Relaxed surfaces of PtAu2 (I4/mmm)

Miller indices refer to the conventional cell with roughly a = 2.9 Å, c = 12.3 Å. A slab's termination, or an adsorbate's site, needn't be the most stable one. Unless it was free, the lattice is the bulk crystal's, which may come from another functional.

A (001) slab (4 Au and 2 Pt atoms), relaxed in r2SCAN:
6
Lattice="2.8623 0 0 0 2.8623 0 0 0 24.3421" pbc="T T F"
Au 0 0 7.13
Pt 1.431 1.431 9.116
Au 0 0 11.12
Au 1.431 1.431 13.222
Pt 0 0 15.226
Au 1.431 1.431 17.212

A (001) slab with H added as an adsorbate (16 Au, 1 H and 8 Pt atoms), relaxed in r2SCAN with the first 16 atoms held:
25
Lattice="5.7246 0 0 0 5.7246 0 0 0 24.3421" pbc="T T F"
Au 0 0 5.88
Au 2.862 0 5.88
Au 0 2.862 5.88
Au 2.862 2.862 5.88
Pt 1.431 1.431 7.866
Pt 4.293 1.431 7.866
Pt 1.431 4.293 7.866
Pt 4.293 4.293 7.866
Au 0 0 9.87
Au 2.862 0 9.87
Au 0 2.862 9.87
Au 2.862 2.862 9.87
Au 1.431 1.431 11.972
Au 4.293 1.431 11.972
Au 1.431 4.293 11.972
Au 4.293 4.293 11.972
Pt 0.013 0 13.967
Pt 2.85 0 13.967
Pt 0.02 2.862 13.995
Pt 2.842 2.862 13.995
Au 4.293 1.428 15.946
Au 4.293 4.297 15.946
Au 1.431 1.447 16.027
Au 1.431 4.278 16.027
H 1.431 0 17.026

A (001) slab with H added as an adsorbate (16 Au, 1 H and 8 Pt atoms), relaxed in r2SCAN with the first 16 atoms held:
25
Lattice="5.7246 0 0 0 5.7246 0 0 0 24.3421" pbc="T T F"
Au 0 0 5.88
Au 2.862 0 5.88
Au 0 2.862 5.88
Au 2.862 2.862 5.88
Pt 1.431 1.431 7.866
Pt 4.293 1.431 7.866
Pt 1.431 4.293 7.866
Pt 4.293 4.293 7.866
Au 0 0 9.87
Au 2.862 0 9.87
Au 0 2.862 9.87
Au 2.862 2.862 9.87
Au 1.431 1.431 11.972
Au 4.293 1.431 11.972
Au 1.431 4.293 11.972
Au 4.293 4.293 11.972
Pt 0.011 0.006 13.975
Pt 2.831 0.031 14.006
Pt 0.015 2.847 13.967
Pt 2.857 2.852 13.975
Au 4.29 4.297 15.94
Au 4.331 1.437 15.952
Au 1.425 4.256 15.952
Au 1.486 1.377 16.094
H 1.004 1.859 17.524

A (001) slab with CO added as an adsorbate (16 Au, 1 C, 1 O and 8 Pt atoms), relaxed in r2SCAN with the first 16 atoms held:
26
Lattice="5.7246 0 0 0 5.7246 0 0 0 24.3421" pbc="T T F"
Au 0 0 5.88
Au 2.862 0 5.88
Au 0 2.862 5.88
Au 2.862 2.862 5.88
Pt 1.431 1.431 7.866
Pt 4.293 1.431 7.866
Pt 1.431 4.293 7.866
Pt 4.293 4.293 7.866
Au 0 0 9.87
Au 2.862 0 9.87
Au 0 2.862 9.87
Au 2.862 2.862 9.87
Au 1.431 1.431 11.972
Au 4.293 1.431 11.972
Au 1.431 4.293 11.972
Au 4.293 4.293 11.972
Pt 0.018 0 13.966
Pt 2.845 0 13.966
Pt 0.033 2.862 13.994
Pt 2.831 2.862 13.994
Au 4.294 1.43 15.917
Au 4.294 4.293 15.917
Au 1.432 1.482 16.068
Au 1.432 4.24 16.068
C 1.433 5.722 17.56
O 1.435 5.723 18.714

A (001) slab with CO added as an adsorbate (16 Au, 1 C, 1 O and 8 Pt atoms), relaxed in r2SCAN with the first 16 atoms held:
26
Lattice="5.7246 0 0 0 5.7246 0 0 0 24.3421" pbc="T T F"
Au 0 0 5.88
Au 2.862 0 5.88
Au 0 2.862 5.88
Au 2.862 2.862 5.88
Pt 1.431 1.431 7.866
Pt 4.293 1.431 7.866
Pt 1.431 4.293 7.866
Pt 4.293 4.293 7.866
Au 0 0 9.87
Au 2.862 0 9.87
Au 0 2.862 9.87
Au 2.862 2.862 9.87
Au 1.431 1.431 11.972
Au 4.293 1.431 11.972
Au 1.431 4.293 11.972
Au 4.293 4.293 11.972
Pt 0.02 0.019 13.981
Pt 2.842 0.02 13.982
Pt 0.02 2.842 13.98
Pt 2.843 2.842 13.981
Au 4.298 1.431 15.938
Au 1.431 4.289 15.939
Au 4.294 4.293 15.919
Au 1.439 1.425 16.094
C 1.42 1.446 18.051
O 1.411 1.459 19.186
